Relaxed structures from a DFT study of Rh on Al's site at the 1/2⟨110⟩ edge dislocation in Al (Fm-3m)

They can include metastable forms and reference structures, such as a clean host or a free molecule. Learned potentials proposed many of the starting structures, and made any amorphous part.

The defect in the dipole's cell (Al743Rh), relaxed in PBEsol with the first 504 atoms held:
744
Lattice="44.2214 0 0 0.0733 27.8419 2.4589 0 0 9.8355" pbc="T T T"
Al 5.705 1.381 0.748
Al 17.616 1.38 0.744
Al 8.663 1.494 0.717
Al 11.652 1.538 0.703
Al 14.649 1.497 0.713
Al 38.201 0.826 0.834
Al 41.128 0.952 0.814
Al 23.516 1.069 0.798
Al 44.054 1.094 0.795
Al 2.763 1.239 0.775
Al 20.571 1.227 0.774
Al 29.549 7.71 0.784
Al 32.38 7.662 0.786
Al 35.214 7.672 0.785
Al 38.047 7.735 0.78
Al 26.724 7.805 0.781
Al 40.875 7.838 0.775
Al 23.913 7.932 0.781
Al 43.688 7.966 0.775
Al 2.254 8.104 0.787
Al 21.132 8.079 0.795
Al 18.395 8.247 0.841
Al 4.997 8.258 0.827
Al 7.69 8.405 0.917
Al 15.707 8.394 0.939
Al 10.361 8.413 1.019
Al 13.035 8.398 1.031
Al 7.086 3.719 1.524
Al 16.238 3.718 1.517
Al 10.112 3.793 1.476
Al 13.195 3.79 1.47
Al 33.798 3.027 1.644
Al 27.994 3.139 1.628
Al 30.898 3.052 1.641
Al 36.697 3.073 1.636
Al 39.597 3.172 1.621
Al 25.085 3.265 1.61
Al 42.499 3.298 1.605
Al 1.188 3.435 1.587
Al 22.164 3.411 1.589
Al 4.118 3.578 1.564
Al 19.221 3.568 1.561
Al 36.602 10.023 1.591
Al 39.405 10.11 1.591
Al 42.198 10.234 1.595
Al 0.751 10.38 1.605
Al 22.637 10.352 1.61
Al 3.505 10.539 1.625
Al 19.889 10.521 1.634
Al 41.995 17.297 1.618
Al 0.529 17.454 1.637
Al 3.306 17.599 1.646
Al 6.101 17.719 1.649
Al 17.312 17.719 1.646
Al 8.904 17.8 1.65
Al 11.71 17.828 1.65
Al 14.514 17.8 1.649
Al 6.241 10.697 1.658
Al 17.155 10.689 1.668
Al 8.977 10.79 1.696
Al 11.7 10.8 1.716
Al 14.421 10.78 1.704
Al 11.655 6.036 2.095
Al 8.524 6.027 2.199
Al 14.783 6.018 2.173
Al 5.454 5.922 2.335
Al 17.883 5.912 2.322
Al 32.364 5.342 2.441
Al 29.497 5.393 2.436
Al 35.23 5.352 2.439
Al 38.097 5.42 2.431
Al 26.625 5.492 2.425
Al 40.967 5.527 2.42
Al 23.745 5.62 2.411
Al 43.842 5.652 2.407
Al 2.512 5.784 2.388
Al 20.845 5.761 2.386
Al 40.745 12.508 2.413
Al 43.51 12.657 2.426
Al 2.047 12.819 2.445
Al 1.468 26.739 2.443
Al 4.394 26.88 2.424
Al 19.069 26.879 2.423
Al 7.321 27.003 2.404
Al 16.133 27.007 2.401
Al 4.802 12.976 2.467
Al 18.598 12.964 2.473
Al 7.563 13.094 2.491
Al 10.326 13.146 2.512
Al 13.083 13.143 2.515
Al 15.841 13.085 2.497
Al 43.249 19.729 2.456
Al 1.818 19.867 2.466
Al 4.633 19.992 2.464
Al 7.463 20.091 2.46
Al 10.297 20.148 2.455
Al 13.13 20.15 2.454
Al 15.961 20.096 2.456
Al 39.82 26.451 2.488
Al 42.76 26.595 2.463
Al 22.045 1.147 3.245
Al 1.297 1.166 3.244
Al 4.233 1.311 3.221
Al 19.095 1.305 3.219
Al 7.181 1.444 3.191
Al 16.135 1.446 3.186
Al 10.153 1.526 3.166
Al 13.155 1.528 3.164
Al 30.964 7.679 3.245
Al 33.797 7.66 3.245
Al 36.631 7.697 3.241
Al 28.135 7.753 3.241
Al 39.463 7.782 3.236
Al 25.316 7.866 3.239
Al 42.284 7.9 3.233
Al 0.865 8.034 3.237
Al 22.517 8.003 3.244
Al 42.077 14.936 3.246
Al 36.736 0.776 3.302
Al 39.665 0.886 3.283
Al 42.591 1.023 3.263
Al 3.632 8.179 3.261
Al 19.757 8.16 3.271
Al 6.349 8.34 3.325
Al 17.047 8.333 3.343
Al 0.611 15.098 3.266
Al 3.373 15.255 3.282
Al 6.145 15.385 3.292
Al 17.263 15.379 3.293
Al 8.927 15.467 3.3
Al 11.709 15.494 3.305
Al 14.488 15.464 3.302
Al 41.551 21.98 3.324
Al 0.233 22.114 3.297
Al 3.112 22.243 3.283
Al 5.983 22.359 3.272
Al 8.851 22.444 3.263
Al 14.583 22.448 3.261
Al 17.453 22.364 3.269
Al 11.717 22.477 3.258
Al 9.027 8.428 3.433
Al 11.697 8.394 3.499
Al 14.37 8.41 3.452
Al 11.652 3.796 3.923
Al 2.65 3.506 4.036
Al 20.697 3.488 4.035
Al 17.735 3.647 4
Al 5.596 3.651 4.005
Al 8.59 3.769 3.958
Al 14.726 3.768 3.95
Al 38.005 10.061 4.05
Al 32.348 3.03 4.102
Al 35.247 3.042 4.1
Al 29.447 3.089 4.094
Al 38.147 3.118 4.088
Al 26.541 3.199 4.078
Al 41.047 3.233 4.072
Al 23.627 3.337 4.059
Al 43.952 3.366 4.055
Al 40.803 10.168 4.051
Al 43.587 10.305 4.057
Al 21.261 10.434 4.079
Al 2.13 10.458 4.072
Al 4.874 10.62 4.099
Al 18.521 10.609 4.109
Al 15.787 10.747 4.146
Al 7.609 10.757 4.136
Al 43.371 17.377 4.088
Al 1.915 17.529 4.102
Al 4.702 17.663 4.107
Al 7.502 17.765 4.108
Al 10.307 17.821 4.109
Al 13.113 17.821 4.108
Al 15.914 17.766 4.107
Al 42.873 24.327 4.119
Al 1.567 24.467 4.101
Al 4.472 24.598 4.084
Al 18.979 24.6 4.082
Al 7.372 24.71 4.068
Al 16.072 24.715 4.065
Al 10.271 24.779 4.057
Al 13.17 24.782 4.056
Al 10.341 10.801 4.169
Al 13.059 10.794 4.173
Al 10.096 6.039 4.586
Al 13.213 6.032 4.57
Al 6.968 5.985 4.738
Al 16.353 5.978 4.715
Al 19.376 5.836 4.822
Al 3.973 5.853 4.828
Al 11.724 27.094 4.846
Al 33.797 5.339 4.899
Al 28.062 5.438 4.89
Al 30.931 5.361 4.898
Al 36.663 5.38 4.894
Al 39.532 5.47 4.885
Al 25.187 5.554 4.878
Al 42.403 5.588 4.873
Al 1.063 5.718 4.858
Al 22.299 5.689 4.859
Al 39.358 12.445 4.867
Al 42.129 12.58 4.878
Al 0.669 12.738 4.894
Al 3.424 12.899 4.914
Al 19.973 12.884 4.919
Al 6.181 13.042 4.938
Al 17.221 13.032 4.944
Al 41.868 19.656 4.902
Al 0.419 19.799 4.922
Al 3.223 19.931 4.925
Al 6.047 20.046 4.921
Al 17.374 20.05 4.917
Al 8.88 20.126 4.916
Al 14.546 20.129 4.914
Al 11.713 20.156 4.913
Al 41.292 26.522 4.933
Al 44.226 26.667 4.911
Al 2.931 26.811 4.892
Al 20.538 26.804 4.893
Al 5.857 26.946 4.872
Al 17.601 26.947 4.871
Al 8.787 27.05 4.854
Al 14.664 27.054 4.852
Al 8.945 13.128 4.961
Al 14.462 13.121 4.967
Al 11.705 13.151 4.976
Al 8.663 1.494 5.635
Al 11.652 1.538 5.621
Al 14.649 1.497 5.631
Al 41.128 0.952 5.732
Al 23.516 1.069 5.716
Al 44.054 1.094 5.713
Al 2.763 1.239 5.692
Al 20.571 1.227 5.692
Al 5.705 1.381 5.666
Al 17.616 1.38 5.662
Al 29.549 7.71 5.702
Al 32.38 7.662 5.704
Al 35.214 7.672 5.702
Al 38.047 7.735 5.698
Al 26.724 7.805 5.698
Al 40.875 7.838 5.693
Al 23.913 7.932 5.698
Al 43.688 7.966 5.693
Al 2.254 8.104 5.704
Al 21.132 8.079 5.712
Al 4.997 8.258 5.745
Al 40.7 14.858 5.694
Al 43.454 15.017 5.716
Al 1.99 15.178 5.734
Al 4.758 15.325 5.746
Al 18.647 15.317 5.747
Al 1.674 22.179 5.749
Al 4.548 22.304 5.736
Al 7.418 22.407 5.726
Al 16.018 22.412 5.723
Al 10.284 22.468 5.719
Al 13.15 22.47 5.718
Al 38.201 0.826 5.752
Al 18.395 8.247 5.759
Al 7.69 8.405 5.835
Al 7.536 15.433 5.756
Al 15.876 15.428 5.757
Al 10.318 15.488 5.762
Al 13.099 15.486 5.763
Al 43.008 22.048 5.767
Al 10.361 8.413 5.937
Al 13.035 8.397 5.948
Al 15.707 8.394 5.856
Al 7.086 3.719 6.442
Al 16.238 3.718 6.435
Al 10.112 3.792 6.393
Al 13.195 3.789 6.388
Al 27.994 3.139 6.546
Al 39.597 3.172 6.539
Al 25.085 3.265 6.528
Al 42.499 3.298 6.522
Al 1.188 3.435 6.505
Al 22.164 3.411 6.507
Al 4.118 3.578 6.481
Al 19.221 3.568 6.479
Al 36.602 10.023 6.508
Al 39.405 10.11 6.509
Al 42.198 10.234 6.512
Al 0.751 10.38 6.522
Al 22.637 10.352 6.528
Al 3.505 10.539 6.543
Al 41.995 17.297 6.536
Al 5.922 24.658 6.534
Al 17.525 24.662 6.532
Al 8.822 24.752 6.52
Al 11.72 24.79 6.514
Al 14.621 24.756 6.518
Al 33.798 3.027 6.561
Al 30.898 3.052 6.558
Al 36.697 3.073 6.554
Al 19.889 10.521 6.552
Al 6.241 10.697 6.576
Al 17.155 10.689 6.586
Al 8.977 10.79 6.614
Al 11.7 10.8 6.634
Al 14.421 10.78 6.622
Al 0.529 17.454 6.555
Al 3.306 17.599 6.564
Al 6.101 17.719 6.567
Al 17.312 17.719 6.564
Al 8.904 17.8 6.567
Al 11.71 17.828 6.567
Al 14.514 17.8 6.566
Al 41.407 24.255 6.591
Al 0.112 24.398 6.568
Al 3.02 24.534 6.551
Al 11.655 6.036 7.013
Al 8.525 6.027 7.116
Al 14.782 6.018 7.09
Al 17.883 5.912 7.24
Al 38.097 5.42 7.349
Al 26.625 5.492 7.343
Al 40.967 5.527 7.338
Al 23.745 5.62 7.328
Al 43.842 5.652 7.325
Al 2.512 5.784 7.306
Al 20.845 5.761 7.304
Al 5.454 5.922 7.253
Al 40.745 12.508 7.331
Al 43.51 12.657 7.344
Al 4.394 26.88 7.342
Al 19.069 26.879 7.341
Al 7.321 27.003 7.321
Al 16.133 27.007 7.319
Al 10.255 27.081 7.307
Al 13.195 27.084 7.307
Al 32.364 5.342 7.358
Al 29.497 5.393 7.354
Al 35.23 5.352 7.356
Al 2.047 12.819 7.362
Al 4.802 12.976 7.385
Al 18.598 12.964 7.391
Al 7.563 13.094 7.408
Al 10.326 13.146 7.43
Al 13.083 13.143 7.433
Al 15.841 13.085 7.415
Al 43.249 19.729 7.374
Al 1.818 19.867 7.383
Al 4.633 19.992 7.382
Al 7.463 20.091 7.377
Al 10.297 20.148 7.373
Al 13.13 20.15 7.372
Al 15.961 20.096 7.374
Al 39.82 26.451 7.406
Al 42.76 26.595 7.38
Al 1.468 26.739 7.361
Al 4.233 1.311 8.139
Al 19.095 1.305 8.136
Al 7.181 1.444 8.108
Al 16.135 1.446 8.104
Al 10.153 1.526 8.083
Al 13.154 1.528 8.081
Al 36.736 0.776 8.219
Al 39.665 0.886 8.2
Al 42.591 1.023 8.18
Al 22.045 1.147 8.163
Al 1.297 1.166 8.161
Al 30.964 7.68 8.162
Al 33.797 7.66 8.162
Al 36.631 7.697 8.159
Al 28.135 7.753 8.158
Al 39.463 7.782 8.153
Al 25.316 7.866 8.156
Al 42.284 7.9 8.15
Al 0.865 8.034 8.155
Al 22.518 8.003 8.161
Al 3.632 8.179 8.178
Al 19.757 8.159 8.188
Al 6.349 8.34 8.242
Al 42.077 14.936 8.164
Al 0.611 15.098 8.184
Al 3.373 15.255 8.199
Al 6.145 15.385 8.21
Al 17.263 15.379 8.211
Al 8.927 15.467 8.218
Al 11.709 15.494 8.223
Al 14.488 15.464 8.22
Al 41.551 21.98 8.242
Al 0.233 22.114 8.215
Al 3.112 22.243 8.201
Al 5.983 22.359 8.19
Al 8.851 22.444 8.18
Al 14.583 22.448 8.178
Al 17.453 22.364 8.187
Al 11.717 22.477 8.176
Al 17.047 8.334 8.26
Al 9.026 8.428 8.35
Al 11.697 8.394 8.416
Al 14.37 8.41 8.369
Al 11.652 3.796 8.841
Al 17.735 3.647 8.917
Al 5.597 3.651 8.922
Al 8.59 3.769 8.875
Al 14.726 3.768 8.867
Al 32.348 3.03 9.02
Al 35.247 3.042 9.017
Al 29.447 3.089 9.011
Al 38.147 3.118 9.005
Al 26.541 3.199 8.996
Al 41.047 3.233 8.989
Al 23.627 3.337 8.976
Al 43.952 3.366 8.972
Al 2.649 3.506 8.953
Al 20.697 3.488 8.953
Al 38.005 10.061 8.967
Al 40.803 10.168 8.969
Al 43.587 10.305 8.975
Al 21.261 10.434 8.996
Al 2.13 10.458 8.99
Al 4.874 10.62 9.017
Al 18.522 10.609 9.026
Al 43.371 17.377 9.005
Al 1.915 17.529 9.019
Al 4.702 17.663 9.024
Al 7.502 17.765 9.025
Al 10.307 17.821 9.026
Al 13.113 17.821 9.025
Al 15.914 17.766 9.024
Al 42.874 24.327 9.037
Al 1.567 24.467 9.018
Al 4.472 24.598 9.001
Al 18.979 24.6 8.999
Al 7.372 24.71 8.985
Al 16.072 24.715 8.983
Al 10.271 24.779 8.975
Al 13.17 24.782 8.974
Al 15.787 10.747 9.063
Al 7.609 10.757 9.053
Al 10.341 10.801 9.086
Al 13.059 10.794 9.09
Al 10.095 6.039 9.503
Al 13.213 6.032 9.488
Al 16.352 5.978 9.631
Al 19.376 5.836 9.739
Al 3.973 5.853 9.745
Al 6.968 5.985 9.654
Al 33.797 5.339 9.816
Al 28.062 5.438 9.807
Al 30.931 5.361 9.815
Al 36.663 5.38 9.811
Al 39.532 5.47 9.802
Al 25.187 5.554 9.795
Al 42.403 5.588 9.79
Al 1.063 5.718 9.775
Al 22.299 5.689 9.777
Al 39.358 12.445 9.784
Al 42.129 12.58 9.795
Al 0.669 12.738 9.811
Al 3.424 12.899 9.832
Al 19.973 12.884 9.837
Al 41.868 19.656 9.819
Al 0.419 19.799 9.839
Al 3.223 19.932 9.842
Al 6.047 20.046 9.838
Al 17.374 20.05 9.834
Al 8.88 20.126 9.833
Al 14.546 20.129 9.831
Al 11.713 20.156 9.83
Al 44.226 26.667 9.828
Al 2.931 26.811 9.81
Al 20.538 26.804 9.81
Al 5.857 26.946 9.79
Al 17.601 26.948 9.788
Al 8.787 27.05 9.771
Al 11.724 27.094 9.764
Al 14.664 27.054 9.77
Al 6.181 13.042 9.855
Al 17.221 13.032 9.861
Al 8.945 13.128 9.878
Al 14.462 13.122 9.884
Al 11.705 13.151 9.893
Al 41.292 26.522 9.85
Al 40.7 14.858 10.611
Al 43.454 15.017 10.633
Al 7.418 22.407 10.643
Al 16.018 22.412 10.64
Al 10.284 22.468 10.636
Al 13.15 22.47 10.635
Al 1.99 15.178 10.651
Al 4.758 15.325 10.664
Al 18.647 15.317 10.664
Al 7.536 15.433 10.673
Al 15.876 15.428 10.674
Al 10.318 15.488 10.68
Al 13.099 15.486 10.681
Al 43.008 22.048 10.684
Al 1.674 22.179 10.666
Al 4.548 22.304 10.654
Al 17.525 24.662 11.449
Al 8.822 24.751 11.437
Al 11.72 24.79 11.431
Al 14.621 24.756 11.435
Al 41.407 24.255 11.508
Al 0.112 24.398 11.485
Al 3.02 24.534 11.468
Al 5.922 24.658 11.452
Al 10.255 27.081 12.225
Al 13.195 27.084 12.224
Al 32.323 0.717 0.848
Al 35.262 0.734 0.847
Al 29.394 0.792 0.836
Al 26.461 0.913 0.815
Al 33.775 17.029 1.544
Al 30.989 10.009 1.593
Al 33.795 9.99 1.591
Al 28.196 10.085 1.595
Al 25.408 10.208 1.598
Al 36.513 17.036 1.554
Al 31.071 17.068 1.559
Al 39.254 17.139 1.589
Al 28.365 17.166 1.585
Al 25.641 17.302 1.622
Al 22.878 17.452 1.63
Al 20.104 17.596 1.642
Al 35.101 19.397 2.237
Al 32.386 19.459 2.224
Rh 29.796 19.268 2.326
Al 37.787 19.426 2.345
Al 32.401 12.327 2.4
Al 35.186 12.332 2.397
Al 29.628 12.402 2.404
Al 37.969 12.395 2.403
Al 26.861 12.49 2.415
Al 24.098 12.634 2.426
Al 21.348 12.802 2.449
Al 27.206 19.585 2.408
Al 40.493 19.58 2.422
Al 24.407 19.727 2.447
Al 22.006 26.728 2.444
Al 21.61 19.865 2.46
Al 18.79 19.993 2.46
Al 30.868 26.277 2.521
Al 33.861 26.257 2.526
Al 36.858 26.33 2.514
Al 27.923 26.4 2.488
Al 24.951 26.573 2.467
Al 31.041 14.717 3.197
Al 33.801 14.661 3.189
Al 36.559 14.696 3.202
Al 28.287 14.807 3.218
Al 39.321 14.791 3.224
Al 25.527 14.911 3.24
Al 30.858 0.745 3.303
Al 33.792 0.714 3.31
Al 27.926 0.848 3.282
Al 24.99 0.99 3.264
Al 22.784 15.086 3.263
Al 20.03 15.247 3.281
Al 26.15 21.958 3.32
Al 23.215 22.108 3.295
Al 20.329 22.243 3.28
Al 29.177 21.672 3.395
Al 38.576 21.846 3.403
Al 35.464 21.774 3.549
Al 32.417 21.811 3.635
Al 29.591 10.039 4.05
Al 35.199 9.999 4.049
Al 32.46 17.004 4.006
Al 35.161 17.014 4.004
Al 29.724 17.102 3.99
Al 37.889 17.076 4.03
Al 32.394 9.99 4.051
Al 26.797 10.139 4.054
Al 24.02 10.277 4.062
Al 26.96 17.167 4.064
Al 40.624 17.218 4.064
Al 24.242 17.367 4.085
Al 21.489 17.528 4.097
Al 18.709 17.662 4.104
Al 27.809 24.116 4.134
Al 39.932 24.184 4.149
Al 24.825 24.305 4.12
Al 21.892 24.459 4.098
Al 30.772 23.986 4.186
Al 33.914 24.033 4.234
Al 36.942 24.057 4.19
Al 31.101 19.45 4.617
Al 33.769 19.417 4.659
Al 36.45 19.391 4.747
Al 28.464 19.409 4.802
Al 39.138 19.498 4.849
Al 31.014 12.343 4.856
Al 33.795 12.323 4.856
Al 28.241 12.426 4.864
Al 36.578 12.356 4.86
Al 25.475 12.557 4.879
Al 22.722 12.717 4.897
Al 25.782 19.632 4.884
Al 23.005 19.798 4.916
Al 20.2 19.932 4.919
Al 26.443 26.479 4.926
Al 23.481 26.647 4.912
Al 29.394 26.342 4.964
Al 32.36 26.26 4.987
Al 35.38 26.3 4.992
Al 38.345 26.387 4.961
Al 26.458 0.918 5.732
Al 29.662 14.718 5.666
Al 32.421 14.665 5.653
Al 35.181 14.669 5.654
Al 37.942 14.734 5.672
Al 26.904 14.835 5.694
Al 24.156 15 5.713
Al 21.407 15.168 5.732
Al 21.77 22.177 5.746
Al 18.891 22.306 5.733
Al 32.325 0.718 5.768
Al 35.264 0.735 5.766
Al 29.393 0.787 5.755
Al 27.664 21.851 5.804
Al 40.077 21.911 5.813
Al 24.681 22.026 5.755
Al 37.022 21.798 5.936
Al 30.739 21.766 5.998
Al 33.918 21.77 6.086
Al 31.081 17.047 6.426
Al 30.991 10.009 6.509
Al 33.796 9.987 6.509
Al 28.194 10.086 6.511
Al 25.406 10.203 6.516
Al 33.802 17.008 6.458
Al 36.522 17.033 6.475
Al 28.35 17.116 6.476
Al 39.258 17.138 6.506
Al 25.616 17.283 6.538
Al 20.434 24.531 6.549
Al 22.871 17.448 6.552
Al 20.099 17.596 6.559
Al 29.284 24.068 6.629
Al 38.441 24.114 6.624
Al 26.307 24.22 6.574
Al 23.353 24.384 6.565
Al 32.332 23.99 6.671
Al 35.423 24.025 6.686
Al 32.453 19.417 7.108
Al 29.795 19.401 7.228
Al 35.125 19.392 7.16
Al 32.403 12.322 7.317
Al 35.186 12.332 7.317
Al 29.626 12.379 7.322
Al 37.968 12.395 7.323
Al 26.856 12.482 7.333
Al 24.099 12.639 7.346
Al 37.799 19.425 7.261
Al 27.122 19.556 7.349
Al 40.497 19.579 7.34
Al 21.349 12.803 7.367
Al 24.385 19.722 7.37
Al 21.599 19.865 7.378
Al 18.789 19.994 7.378
Al 30.876 26.289 7.443
Al 36.863 26.332 7.439
Al 27.912 26.415 7.404
Al 24.958 26.569 7.374
Al 22.008 26.727 7.36
Al 33.866 26.262 7.453
Al 31.042 14.68 8.115
Al 33.801 14.659 8.104
Al 36.56 14.698 8.121
Al 28.278 14.764 8.141
Al 39.321 14.791 8.141
Al 30.859 0.747 8.223
Al 33.797 0.715 8.227
Al 27.925 0.85 8.203
Al 24.986 0.993 8.184
Al 25.532 14.928 8.162
Al 22.785 15.092 8.183
Al 20.029 15.246 8.198
Al 26.114 21.973 8.22
Al 23.209 22.11 8.208
Al 20.326 22.243 8.199
Al 38.575 21.848 8.317
Al 29.145 21.808 8.368
Al 32.26 21.731 8.547
Al 35.443 21.769 8.494
Al 29.71 17.036 8.897
Al 32.43 16.996 8.918
Al 35.144 17.019 8.925
Al 37.885 17.076 8.95
Al 29.591 10.042 8.969
Al 32.392 9.994 8.969
Al 35.2 9.998 8.968
Al 26.799 10.143 8.973
Al 24.02 10.277 8.98
Al 27.005 17.215 8.99
Al 40.623 17.217 8.982
Al 24.264 17.378 9.011
Al 21.492 17.525 9.015
Al 18.711 17.662 9.022
Al 24.814 24.319 9.027
Al 21.888 24.462 9.017
Al 30.789 24.012 9.12
Al 36.943 24.053 9.11
Al 27.775 24.158 9.056
Al 39.931 24.184 9.065
Al 33.852 23.985 9.152
Al 33.769 19.415 9.589
Al 31.116 19.314 9.65
Al 36.449 19.389 9.668
Al 31.011 12.35 9.779
Al 33.793 12.324 9.776
Al 28.244 12.431 9.789
Al 36.576 12.359 9.779
Al 25.477 12.564 9.797
Al 22.723 12.721 9.814
Al 28.514 19.505 9.827
Al 39.138 19.498 9.766
Al 25.793 19.663 9.825
Al 23.009 19.795 9.834
Al 20.201 19.931 9.839
Al 23.478 26.651 9.827
Al 29.391 26.339 9.889
Al 32.365 26.264 9.911
Al 35.365 26.282 9.902
Al 38.343 26.386 9.88
Al 26.428 26.494 9.853
Al 32.421 14.663 10.569
Al 35.175 14.678 10.571
Al 37.941 14.736 10.59
Al 26.905 14.843 10.609
Al 29.663 14.759 10.595
Al 24.161 15.011 10.63
Al 21.407 15.169 10.649
Al 27.547 21.919 10.706
Al 40.078 21.911 10.728
Al 24.649 22.049 10.675
Al 21.767 22.176 10.664
Al 18.89 22.306 10.651
Al 30.643 21.642 10.928
Al 37.038 21.798 10.852
Al 33.862 21.759 10.993
Al 29.286 24.006 11.544
Al 38.445 24.115 11.545
Al 26.285 24.244 11.512
Al 23.351 24.39 11.484
Al 20.433 24.532 11.468
Al 32.291 23.968 11.594
Al 35.42 24.014 11.584
